Relaxed point defects in Ba2Cu2O3 (C2/m)

Each is one defect in a periodic cell, named by the atoms that it adds and removes. Nearby atoms may have rearranged, and its site needn't be the most stable one. Unless it was free, the lattice is the bulk crystal's, which may come from another functional.

O in place of one Cu atom (Ba16Cu15O25, charge -2, atomic moments summing to 0.9 μB), loosely relaxed in r2SCAN:
56
Lattice="1.2656 8.1464 -5.4384 1.2656 -8.1464 -5.4384 -12.0748 0 -5.4462" pbc="T T T"
Ba -8.248 -1.83 -14.307
Ba -8.248 1.83 -14.307
O -7.59 0 -12.628
Ba -5.263 -0.001 -12.517
Cu -9.417 -4.171 -12.032
Cu -9.418 4.169 -12.031
O -4.096 -2.171 -10.827
O -4.095 2.171 -10.829
Cu 1.058 0 -9.846
Cu -5.499 -6.032 -9.682
Cu -5.528 -2.091 -9.728
Cu -5.527 2.092 -9.731
Cu -5.5 6.032 -9.683
Ba -9.354 -1.935 -9.463
Ba -9.348 1.933 -9.471
Ba -2.621 -4.002 -9.238
Ba -2.979 0 -9.183
O -0.599 0.001 -9.198
Ba -2.62 4.001 -9.242
O -6.916 -6.04 -8.642
O -0.163 -3.999 -8.609
O -6.895 -1.986 -8.633
O -6.891 1.984 -8.632
O -0.163 3.996 -8.611
O -6.916 6.036 -8.643
O 1.883 0.002 -8.193
O -2.613 -6.042 -7.665
O -9.312 -3.942 -7.7
O -9.228 0.004 -7.661
O -9.314 3.94 -7.704
O -2.618 6.042 -7.667
O -2.529 -2.013 -7.554
O -2.531 2.015 -7.555
Ba 0.064 -1.809 -7.137
Ba 0.061 1.807 -7.137
Ba -0.13 -6.047 -6.984
Ba -6.864 -4.02 -7.03
Ba -6.826 0 -6.962
Ba -6.866 4.019 -7.029
Ba -0.135 6.043 -6.982
Cu -4 -6.004 -6.583
Cu -10.646 0 -6.609
Cu -4.002 6.001 -6.583
Cu -3.945 -2.063 -6.51
Cu -3.946 2.065 -6.509
O 1.237 -3.855 -5.516
O 1.235 3.855 -5.518
O -5.397 -2.05 -5.43
O -5.398 2.047 -5.43
O 1.135 -0.001 -5.207
Cu -0.073 -4.05 -4.293
Cu -0.072 4.047 -4.29
Cu -0.25 -0.001 -4.102
Ba -4.027 -0.001 -3.771
O -1.666 -0.003 -3.032
O -0.047 -0.008 -0.134

Ba in place of one O atom (Ba17Cu16O23, charge +2), relaxed in r2SCAN:
56
Lattice="1.2656 8.1464 -5.4384 1.2656 -8.1464 -5.4384 -12.0748 0 -5.4462" pbc="T T T"
O -9.55 -0.003 -16.202
Ba -5.099 0.289 -12.833
Cu -9.42 -0.068 -12.22
Cu -9.404 -4.07 -12.042
Cu -9.468 4.054 -11.986
Ba -7.017 -2.047 -11.241
O -4.437 -1.95 -11.013
O -4.056 2.21 -10.979
O -10.804 4.07 -10.763
Cu -5.51 1.894 -9.953
Cu -5.569 -5.933 -9.934
Cu -5.587 6.192 -9.708
Ba -2.634 -4.157 -9.55
Cu 1.202 -0.01 -9.511
Ba -2.632 0.142 -9.494
Ba -9.473 6.053 -9.388
Ba -9.47 -6.021 -9.317
Ba -9.455 1.986 -9.337
Ba -2.667 4.131 -9.289
Ba -9.755 -1.986 -9.062
O -6.967 -5.882 -8.851
Cu -4.997 -2.021 -8.949
O -6.939 1.785 -8.932
O -6.908 -2.025 -8.775
O -7.026 6.257 -8.654
O -0.284 -4.024 -8.574
O -0.289 -0.048 -8.563
O -0.212 4.15 -8.597
O -3.147 -2.025 -8.128
O -2.597 -6.064 -7.824
O -2.57 2.028 -7.733
O -9.361 -4.072 -7.645
O -9.345 0.066 -7.604
O -2.72 6.136 -7.578
Ba -6.51 3.857 -7.52
O -9.117 4.148 -7.502
Ba -6.889 -3.994 -7.053
Ba -6.873 -0.017 -7.056
Ba -0.168 -6.116 -7
Ba -0.339 -2.028 -6.973
Ba -0.112 2.043 -7.001
Ba -0.249 6.124 -6.891
Cu -3.943 -5.949 -6.714
Cu -4.183 -2.035 -6.675
Cu -3.981 1.961 -6.7
Cu -4.197 6.155 -6.612
Cu -10.722 0.058 -6.51
O -5.449 2.027 -5.641
O 1.255 -4.126 -5.462
O 1.217 -0.018 -5.443
O -5.367 -2.041 -5.297
Cu -0.136 -4.06 -4.288
Cu -0.182 -0.007 -4.28
Cu -0.145 4.074 -4.189
Ba -3.94 -0.029 -3.895
O -1.519 -0.054 -3.131

Ba in place of one O atom (Ba17Cu16O23, charge +4), loosely relaxed in r2SCAN:
56
Lattice="1.2656 8.1464 -5.4384 1.2656 -8.1464 -5.4384 -12.0748 0 -5.4462" pbc="T T T"
O -8.029 -3.4 -12.799
Ba -4.579 0.128 -12.778
Cu -9.483 3.783 -11.952
Cu -9.474 -3.881 -11.881
Ba -7.76 -1.114 -11.48
O -4.071 2.18 -11.005
O -3.996 -1.999 -10.865
O 2.442 -0.138 -10.796
O -10.022 -0.124 -10.599
Cu -5.589 -6.11 -9.9
Cu -5.496 2.052 -9.864
Cu -5.439 -2.034 -9.763
Cu -5.708 6.212 -9.818
Ba -9.329 5.95 -9.66
Ba -9.378 -6.106 -9.381
Ba -2.778 -4.161 -9.37
Cu 1.309 -0.056 -9.398
Ba -2.804 4.175 -9.42
Ba -2.492 -0.021 -9.336
O -7.125 -1.967 -9.105
Ba -9.458 2.124 -9.053
O -6.938 -6.184 -8.753
O -6.95 2.104 -8.839
Ba -9.708 -2.168 -8.734
O -0.311 4.136 -8.66
O -0.324 -4.106 -8.612
O -7.023 6.341 -8.59
O 0.054 -0.006 -8.122
O -2.754 2.067 -7.906
O -2.549 -6.263 -7.773
O -2.794 -2.05 -7.77
O -2.617 6.256 -7.81
O -9.285 -4.412 -7.489
O -9.29 0.086 -7.453
Ba -6.762 -4.115 -7.18
Ba -6.756 0.029 -7.211
Ba -6.692 4.121 -7.164
Ba -0.086 -6.253 -7.143
Ba -0.176 6.2 -7.12
Ba -0.512 2.358 -6.854
Ba -0.506 -2.392 -6.776
Cu 1.331 -0.003 -6.804
Cu -4.113 2.064 -6.796
Cu -4.222 -2.038 -6.745
Cu -3.824 -6.005 -6.596
Cu -3.86 6.055 -6.589
Cu -10.723 0.056 -6.448
O -5.616 -2.009 -5.577
O -5.432 2.041 -5.565
O 1.211 -4.418 -5.415
O 1.214 4.081 -5.372
Cu 0.316 -0.041 -4.405
Cu -0.14 -4.24 -4.208
Ba -3.804 0.019 -4.155
Cu -0.156 4.103 -4.183
O -1.244 -0.042 -3.572

Ba in place of one O atom (Ba17Cu16O23, charge +3, atomic moments summing to 0.4 μB), loosely relaxed in r2SCAN:
56
Lattice="1.2656 8.1464 -5.4384 1.2656 -8.1464 -5.4384 -12.0748 0 -5.4462" pbc="T T T"
O -8.035 -3.575 -12.881
Ba -4.838 0.146 -12.741
Cu -9.486 -4.001 -11.93
Cu -9.467 3.815 -11.943
Ba -7.908 -1.333 -11.417
O -4.082 2.158 -10.994
O -4.047 -1.982 -10.866
O -10.112 -0.221 -10.594
Cu -5.531 -6.06 -9.902
Cu -5.488 2.036 -9.834
Cu -5.615 6.182 -9.804
Cu -5.455 -1.992 -9.722
Ba -9.338 6.023 -9.624
Cu 1.263 -0.011 -9.462
Ba -2.757 -4.139 -9.381
Ba -2.486 -0.01 -9.355
Ba -2.767 4.168 -9.442
Ba -9.376 -6.12 -9.297
Ba -9.423 2.104 -9.127
O -7.105 -1.962 -8.972
O -6.897 -6.087 -8.79
O -6.924 2.085 -8.789
O -0.298 4.14 -8.66
O -0.312 -4.1 -8.624
Ba -9.72 -2.121 -8.633
O -6.973 6.245 -8.643
O 0.023 0.017 -8.156
O -2.712 2.078 -7.92
O -2.561 -6.225 -7.774
O -2.733 -2.047 -7.796
O -2.634 6.218 -7.791
O -9.257 -4.354 -7.468
O -9.264 0.146 -7.414
Ba -6.746 -4.09 -7.15
Ba -6.733 0.041 -7.155
Ba -6.691 4.106 -7.157
Ba -0.103 -6.251 -7.143
Ba -0.193 6.197 -7.108
Cu 1.42 0.036 -6.889
Ba -0.471 2.346 -6.864
Ba -0.44 -2.348 -6.809
Cu -4.154 -2.029 -6.764
Cu -4.065 2.083 -6.806
Cu -3.866 -6.051 -6.616
Cu -3.924 6.111 -6.606
Cu -10.735 0.112 -6.456
O -5.515 -1.988 -5.561
O -5.361 2.029 -5.552
O 1.191 -4.452 -5.439
O 1.211 4.133 -5.394
O 1.116 8.036 -5.446
Cu 0.253 -0.079 -4.406
Cu -0.141 -4.228 -4.229
Cu -0.145 4.11 -4.195
Ba -3.853 0.013 -4.106
O -1.304 -0.047 -3.571

Ba in place of one O atom (Ba17Cu16O23, charge +1, atomic moments summing to 0.4 μB), loosely relaxed in r2SCAN:
56
Lattice="1.2656 8.1464 -5.4384 1.2656 -8.1464 -5.4384 -12.0748 0 -5.4462" pbc="T T T"
O -9.55 -0.012 -16.218
Ba -5.029 0.312 -12.85
Cu -9.52 -0.157 -12.336
Cu -9.376 -4.058 -12.041
Cu -9.488 4.062 -12.017
Ba -7.035 -1.957 -11.304
O -4.435 -1.979 -11.032
O -4.06 2.219 -10.989
O -10.794 -4.131 -10.892
O -10.814 4.034 -10.78
Cu -5.552 -5.934 -9.92
Cu -5.512 1.937 -9.936
Cu -5.6 6.194 -9.697
Ba -2.63 -4.155 -9.534
Cu 1.243 -0.017 -9.461
Ba -2.654 0.128 -9.498
Ba -9.42 1.971 -9.384
Ba -9.473 6.033 -9.405
Ba -9.464 -6.051 -9.299
Ba -2.668 4.134 -9.296
Ba -9.744 -1.974 -9.098
Cu -5.047 -2.035 -8.951
O -6.964 -5.861 -8.855
O -6.912 1.814 -8.865
O -6.949 -2.017 -8.812
O -0.28 -4.03 -8.57
O -0.32 -0.036 -8.596
O -0.206 4.147 -8.596
O -7.038 6.265 -8.632
O -3.225 -2.032 -8.167
O -2.568 -6.049 -7.796
O -9.381 -4.053 -7.677
O -2.579 2.031 -7.748
O -9.339 0.075 -7.618
O -2.694 6.11 -7.561
Ba -6.507 3.878 -7.454
O -9.104 4.132 -7.532
Ba -6.918 -3.996 -7.051
Ba -0.148 -6.115 -6.973
Ba -0.235 -2.008 -6.975
Ba -6.87 -0.019 -7.046
Ba -0.121 2.027 -7.008
Ba -0.237 6.123 -6.873
Cu -3.916 -5.93 -6.689
Cu -4.206 -2.039 -6.675
Cu -3.974 1.952 -6.693
Cu -4.185 6.136 -6.61
Cu -10.715 0.059 -6.519
O -5.417 1.994 -5.605
O 1.181 0 -5.421
O -5.37 -2.033 -5.28
Cu -0.124 -4.058 -4.285
Cu -0.202 0.008 -4.245
Cu -0.145 4.057 -4.193
Ba -3.966 -0.029 -3.862
O -1.538 -0.053 -3.093

Ba in place of one Cu atom (Ba17Cu15O24, charge +1), loosely relaxed in r2SCAN:
56
Lattice="1.2656 8.1464 -5.4384 1.2656 -8.1464 -5.4384 -12.0748 0 -5.4462" pbc="T T T"
O -7.793 0.005 -13.562
Ba -5.463 -0.051 -12.566
Ba -9.605 1.028 -12.458
Cu -9.479 -3.954 -12.03
Cu -9.467 4.03 -12.011
O -4.201 1.967 -10.905
O -4.074 -1.973 -10.818
O -10.616 -0.164 -10.529
Cu -5.438 6.066 -9.756
Ba -8.966 -6.091 -9.739
Cu -5.424 -6.07 -9.749
Cu -5.525 -2.059 -9.72
Cu -5.586 1.96 -9.726
Cu 1.17 0.049 -9.65
Ba -2.692 4.078 -9.482
Ba -2.511 0.003 -9.442
Ba -9.251 6.02 -9.396
Ba -2.741 -4.025 -9.279
Ba -9.46 -2.14 -9.131
Ba -9.527 2.001 -8.942
O -6.955 -2.138 -8.681
O -7.011 1.999 -8.67
O -6.806 5.983 -8.664
O -6.752 -6.037 -8.614
O -0.265 -3.962 -8.598
O -0.272 3.911 -8.565
O 0.138 0.222 -8.206
O -2.805 2.031 -7.954
O -2.666 -6.083 -7.682
O -9.397 -4.478 -7.685
O -2.553 -1.912 -7.722
O -2.661 6.03 -7.742
O -9.264 4.168 -7.543
O -9.247 -0.095 -7.382
Ba -6.725 -0.077 -7.073
Ba -0.205 6.088 -7.089
Ba -0.2 -6.088 -7.027
Ba -6.906 -4.118 -6.951
Ba -6.753 4.058 -7.014
Ba -0.154 -2.016 -6.844
Cu -4.091 2.034 -6.761
Cu -3.973 -1.97 -6.683
Ba -0.693 2.203 -6.708
Cu -4.089 -6.119 -6.648
Cu -10.812 -0.121 -6.576
Cu -4.018 6.06 -6.624
O -5.37 -2.06 -5.54
O -5.321 1.986 -5.465
O 1.234 -4.071 -5.394
O 1.229 3.963 -5.398
Cu -0.126 -4.212 -4.19
Cu -0.102 4.18 -4.183
Cu -0.06 -0.05 -4.126
Ba -4.059 0 -3.877
O -1.604 0.04 -3.278
O -0.293 -0.059 -0.212

Cu in place of one O atom (Ba16Cu17O23, charge +1), loosely relaxed in r2SCAN:
56
Lattice="1.2656 8.1464 -5.4384 1.2656 -8.1464 -5.4384 -12.0748 0 -5.4462" pbc="T T T"
Cu -8.2 -1.959 -12.372
Ba -5.502 0.01 -12.405
Cu -9.48 3.979 -12.132
Cu -9.432 -4.061 -12.008
Cu -9.369 -0.11 -11.91
O -4.15 -1.963 -10.886
O -4.156 1.987 -10.91
O -10.804 4.133 -10.901
O -10.746 -4.33 -10.807
O -10.682 8.097 -10.79
Ba -9.182 6.056 -9.827
Cu -5.51 6.178 -9.767
Cu -5.584 -6.114 -9.727
Cu -5.568 -2.029 -9.742
Cu 1.215 0.006 -9.686
Cu -5.539 2.098 -9.742
Ba -2.741 4.108 -9.361
Ba -9.466 -6.147 -9.253
Ba -2.708 -4.028 -9.317
Ba -2.716 0.035 -9.309
Ba -9.431 2.144 -9.259
Ba -9.438 -1.998 -9.224
O -6.999 -6.191 -8.659
O -0.218 0.043 -8.665
O -6.945 2.14 -8.679
O -0.268 4.164 -8.692
O -6.91 6.212 -8.691
O -0.219 -4.04 -8.608
O -6.952 -2.037 -8.647
O -2.646 -6.074 -7.716
O -9.278 -4.106 -7.661
O -2.573 -1.995 -7.688
O -9.269 0.089 -7.685
O -2.674 2.083 -7.696
O -2.65 6.137 -7.714
O -9.274 4.401 -7.627
Ba -6.761 -4.086 -7.067
Ba -6.765 0.06 -7.077
Ba -6.714 4.132 -7.053
Ba -0.197 -6.092 -7.002
Ba -0.105 -1.972 -7.029
Ba -0.199 2.102 -7.043
Ba -0.194 6.144 -7.033
Cu -4.002 -1.996 -6.654
Cu -4.038 -6.1 -6.641
Cu -10.688 0.123 -6.648
Cu -4.06 2.08 -6.613
Cu -4.025 6.143 -6.618
O -5.379 -2.03 -5.477
O -5.46 2.127 -5.453
O 1.249 0.4 -5.439
Cu -0.108 -4.081 -4.279
Cu -0.117 0.167 -4.27
Cu -0.121 4.093 -4.285
Ba -3.979 0.032 -3.919
O -1.507 0.015 -3.191

Cu in place of one O atom (Ba16Cu17O23, charge -1), relaxed in r2SCAN:
56
Lattice="1.2656 8.1464 -5.4384 1.2656 -8.1464 -5.4384 -12.0748 0 -5.4462" pbc="T T T"
O -7.966 -0.019 -13.031
Ba -5.51 -0.009 -12.419
Cu -9.433 -4.179 -12.06
Cu -9.442 -0.017 -12.067
Cu -9.436 4.159 -12.066
O -10.808 -4.15 -10.882
O -4.064 -2.041 -10.876
O -10.808 -0.011 -10.884
O -4.079 2.021 -10.889
Cu -5.55 -6.127 -9.671
Cu -5.451 -2.1 -9.721
Cu -5.458 2.079 -9.725
Cu -5.549 6.1 -9.675
Ba -2.695 -4.085 -9.358
Ba -9.299 -2.093 -9.442
Cu 0.819 -0.004 -9.449
Ba -9.296 2.07 -9.444
Ba -2.707 4.057 -9.362
Ba -9.4 -6.106 -9.219
Ba -2.791 -0.009 -9.223
Ba -9.392 6.075 -9.224
O -6.838 -2.151 -8.655
O -6.838 2.133 -8.651
O -0.265 3.992 -8.657
O -6.925 -6.115 -8.574
O -0.256 -4.023 -8.648
O -6.916 6.084 -8.568
O -0.543 -0.007 -8.253
O -9.001 -0.009 -8.068
O -2.622 -6.11 -7.751
O -2.625 6.087 -7.759
O -9.284 -4.017 -7.674
O -2.701 -2.151 -7.67
O -2.709 2.131 -7.673
O -9.282 3.999 -7.669
Ba -0.147 -6.105 -7.1
Ba -6.753 -0.008 -7.104
Ba -0.146 6.078 -7.109
Ba -6.846 -4.085 -6.972
Ba -6.842 4.059 -6.96
Ba -0.239 -2.092 -6.883
Cu -10.365 -0.003 -6.875
Ba -0.25 2.072 -6.878
Cu -3.996 -6.127 -6.653
Cu -3.993 6.1 -6.654
Cu -4.088 -2.102 -6.604
Cu -4.09 2.079 -6.601
O -5.477 -2.042 -5.451
O -5.468 2.024 -5.435
O 1.265 4.127 -5.441
Cu 1.264 8.113 -5.441
Cu -0.111 -4.178 -4.261
Cu -0.101 -0.015 -4.257
Cu -0.106 4.16 -4.256
Ba -4.035 -0.008 -3.905
O -1.579 -0.013 -3.295

Cu in place of one O atom (Ba16Cu17O23, charge -3), loosely relaxed in r2SCAN:
56
Lattice="1.2656 8.1464 -5.4384 1.2656 -8.1464 -5.4384 -12.0748 0 -5.4462" pbc="T T T"
Cu -9.437 0.007 -12.561
Ba -5.335 0.036 -12.531
Cu -9.287 -3.849 -12.126
Cu -9.449 4.063 -12.142
Cu -7.848 -1.527 -11.674
O -10.745 -4.03 -10.915
O -4.226 -1.965 -10.867
O -4.116 2.036 -10.923
Cu -5.849 -1.958 -9.884
Cu -5.535 -6.078 -9.698
Cu -5.479 2.081 -9.715
Cu -5.551 6.127 -9.695
Ba -9.236 1.877 -9.604
Ba -9.412 -6.015 -9.441
Cu 1.384 0.01 -9.407
Ba -9.448 6.016 -9.411
Ba -2.748 -4.001 -9.309
Ba -9.477 -1.963 -9.255
Ba -2.831 -0.005 -9.28
Ba -2.707 4.102 -9.296
O -0.367 0.007 -8.824
O -6.994 -6.073 -8.688
O -0.256 -4.056 -8.682
O -0.232 4.17 -8.677
O -7.004 6.13 -8.686
O -6.825 2.066 -8.574
O -6.954 -2.041 -8.444
O -9.367 3.846 -8.014
O -9.302 -4.068 -7.765
O -2.534 -5.989 -7.654
O -2.626 -2.032 -7.652
O -9.229 0.119 -7.672
O -2.629 2.077 -7.691
O -2.623 6.058 -7.606
Ba -0.044 -1.957 -7.072
Ba -0.086 2.004 -7.116
Ba -0.059 -6.056 -7.011
Ba -6.876 -4.083 -7.006
Ba -6.785 0.036 -6.992
Ba -6.996 4.109 -7.024
Ba -0.156 6.175 -6.95
Cu -3.96 -6.035 -6.613
Cu -4.015 -2.023 -6.562
Cu -10.63 0.066 -6.602
Cu -4.014 2.078 -6.592
Cu -4.1 6.096 -6.618
O 1.146 0.057 -5.515
O 1.214 4.097 -5.55
O -5.349 2.054 -5.358
O -5.342 -1.98 -5.322
Cu -0.099 -3.993 -4.326
Cu -0.198 0.066 -4.301
Cu -0.133 4.051 -4.333
Ba -4.036 0.038 -3.784
O -1.554 0.029 -3.151
O -0.004 0.029 -0.062

Cu in place of one O atom (Ba16Cu17O23, charge -2, atomic moments summing to 0.4 μB), loosely relaxed in r2SCAN:
56
Lattice="1.2656 8.1464 -5.4384 1.2656 -8.1464 -5.4384 -12.0748 0 -5.4462" pbc="T T T"
Cu -9.437 0.008 -12.535
Ba -5.387 0.031 -12.525
Cu -9.318 -3.894 -12.117
Cu -9.437 4.063 -12.126
Cu -7.873 -1.603 -11.691
O -10.739 -4.044 -10.903
O -4.225 -1.966 -10.877
O -4.126 2.024 -10.922
Cu -5.838 -1.972 -9.895
Cu -5.533 -6.081 -9.707
Cu -5.491 2.059 -9.724
Cu -5.539 6.129 -9.706
Ba -9.281 1.898 -9.57
Ba -9.406 -6.011 -9.433
Cu 1.371 0.021 -9.429
Ba -9.438 6.035 -9.42
Ba -2.751 -4.004 -9.309
Ba -2.803 -0.004 -9.289
Ba -2.709 4.108 -9.294
Ba -9.469 -1.95 -9.234
O -0.344 0.002 -8.789
O -6.981 -6.084 -8.69
O -0.254 -4.055 -8.681
O -0.23 4.176 -8.681
O -6.994 6.141 -8.706
O -6.853 2.043 -8.613
O -6.944 -2.025 -8.464
O -9.365 3.883 -7.969
O -2.558 -6.012 -7.657
O -9.286 -4.069 -7.738
O -2.618 -2.02 -7.65
O -9.238 0.116 -7.663
O -2.63 2.068 -7.69
O -2.639 6.095 -7.619
Ba -0.053 -1.961 -7.064
Ba -0.085 2.019 -7.104
Ba -0.076 -6.063 -7.006
Ba -6.848 -4.077 -7.017
Ba -6.796 0.037 -6.992
Ba -6.96 4.102 -7.047
Ba -0.167 6.178 -6.956
Cu -3.977 -6.05 -6.613
Cu -4.008 -2.018 -6.567
Cu -10.636 0.077 -6.593
Cu -4.017 2.075 -6.597
Cu -4.104 6.112 -6.624
O 1.166 0.062 -5.517
O 1.231 4.111 -5.531
O -5.354 2.067 -5.368
O -5.341 -1.995 -5.339
Cu -0.089 -3.97 -4.314
Cu -0.187 0.061 -4.312
Cu -0.129 4.055 -4.328
Ba -4.008 0.04 -3.807
O -1.542 0.03 -3.162
O -0.006 0.037 -0.052

Cu in place of one Ba atom (Ba15Cu17O24, charge -1), loosely relaxed in r2SCAN:
56
Lattice="1.2656 8.1464 -5.4384 1.2656 -8.1464 -5.4384 -12.0748 0 -5.4462" pbc="T T T"
Cu -5.489 -0.001 -14.057
O -8.548 -0.001 -13.418
Cu -9.41 -4.059 -12.035
Cu -9.614 -0.001 -12.045
Cu -9.411 4.057 -12.037
O -10.8 -4.081 -10.873
O -10.795 4.083 -10.868
O -4.02 -2.252 -10.683
O -4.016 2.255 -10.68
O -10.742 0.002 -10.635
Cu -5.517 -6.155 -9.745
Cu 1.144 0.002 -9.721
Cu -5.514 6.155 -9.747
Cu -5.493 -2.089 -9.647
Cu -5.493 2.091 -9.648
Ba -9.41 -6.116 -9.311
Ba -2.693 -4.097 -9.262
Ba -9.354 -2.04 -9.266
Ba -2.762 -0.001 -9.329
Ba -9.353 2.038 -9.264
Ba -2.694 4.099 -9.255
Ba -9.409 6.115 -9.314
O -6.896 -6.317 -8.625
O -0.203 -4.072 -8.586
O -6.911 -2.083 -8.588
O -0.258 0.002 -8.637
O -6.911 2.083 -8.59
O -0.203 4.069 -8.583
O -6.894 6.316 -8.628
O -9.263 -4.114 -7.654
O -9.262 4.115 -7.652
O -2.662 -6.157 -7.642
O -2.579 -2.008 -7.632
O -9.225 0 -7.605
O -2.582 2.01 -7.629
O -2.662 6.161 -7.642
Ba -0.194 -6.133 -6.98
Ba -6.764 -4.22 -7.004
Ba -0.124 -2.016 -6.994
Ba -6.744 0.002 -7.044
Ba -0.127 2.017 -6.989
Ba -6.763 4.22 -7.003
Ba -0.195 6.134 -6.982
Cu -4.013 -2.05 -6.61
Cu -10.676 0 -6.602
Cu -4.017 2.051 -6.609
Cu -4.035 -6.1 -6.532
Cu -4.035 6.102 -6.533
O -5.413 -2.196 -5.469
O -5.418 2.2 -5.469
Cu -0.087 -4.066 -4.235
Cu -0.168 0 -4.196
Cu -0.088 4.066 -4.237
Ba -4.083 0.001 -3.824
O -1.618 0 -3.2
O -0.092 -0.001 -0.131

Cu in place of one Ba atom (Ba15Cu17O24, charge -2, atomic moments summing to 0.5 μB), loosely relaxed in r2SCAN:
56
Lattice="1.2656 8.1464 -5.4384 1.2656 -8.1464 -5.4384 -12.0748 0 -5.4462" pbc="T T T"
Cu -5.486 -0.002 -14.011
O -8.589 0.009 -13.471
Cu -9.411 -4.046 -12.057
Cu -9.623 -0.002 -12.075
Cu -9.411 4.049 -12.063
O -10.805 4.082 -10.896
O -4.033 -2.259 -10.687
O -4.025 2.266 -10.686
O -10.723 -0.002 -10.641
Cu -5.518 -6.115 -9.705
Cu 1.14 0.002 -9.736
Cu -5.517 6.12 -9.705
Cu -5.491 -2.091 -9.609
Cu -5.485 2.089 -9.613
Ba -9.369 -6.105 -9.348
Ba -9.317 -2.029 -9.269
Ba -2.774 -0.002 -9.344
Ba -9.311 2.035 -9.284
Ba -9.381 6.106 -9.333
Ba -2.736 -4.095 -9.238
Ba -2.735 4.105 -9.232
O -6.897 -6.332 -8.573
O -0.211 -4.075 -8.604
O -0.26 -0.002 -8.645
O -0.211 4.065 -8.599
O -6.905 6.325 -8.583
O -6.91 -2.019 -8.535
O -6.903 2.023 -8.54
O -9.273 -4.12 -7.698
O -9.277 4.112 -7.699
O -2.642 -6.19 -7.631
O -2.57 -1.983 -7.632
O -9.239 0.015 -7.621
O -2.568 1.986 -7.631
O -2.643 6.194 -7.625
Ba -0.183 -6.126 -7.001
Ba -6.758 -4.198 -6.988
Ba -0.128 -2.025 -7.019
Ba -6.767 0.001 -6.962
Ba -0.125 2.018 -7.013
Ba -6.765 4.202 -6.979
Ba -0.187 6.124 -7.002
Cu -4.006 -2.049 -6.603
Cu -10.691 0.001 -6.625
Cu -4.002 2.047 -6.597
Cu -4.027 -6.099 -6.528
Cu -4.029 6.104 -6.523
O 1.265 -4.075 -5.45
O -5.398 -2.178 -5.439
O -5.401 2.185 -5.444
Cu -0.094 -4.065 -4.251
Cu -0.096 4.059 -4.258
Cu -0.153 -0.002 -4.207
Ba -4.103 -0.005 -3.839
O -1.613 -0.003 -3.224
O -0.109 -0.008 -0.157
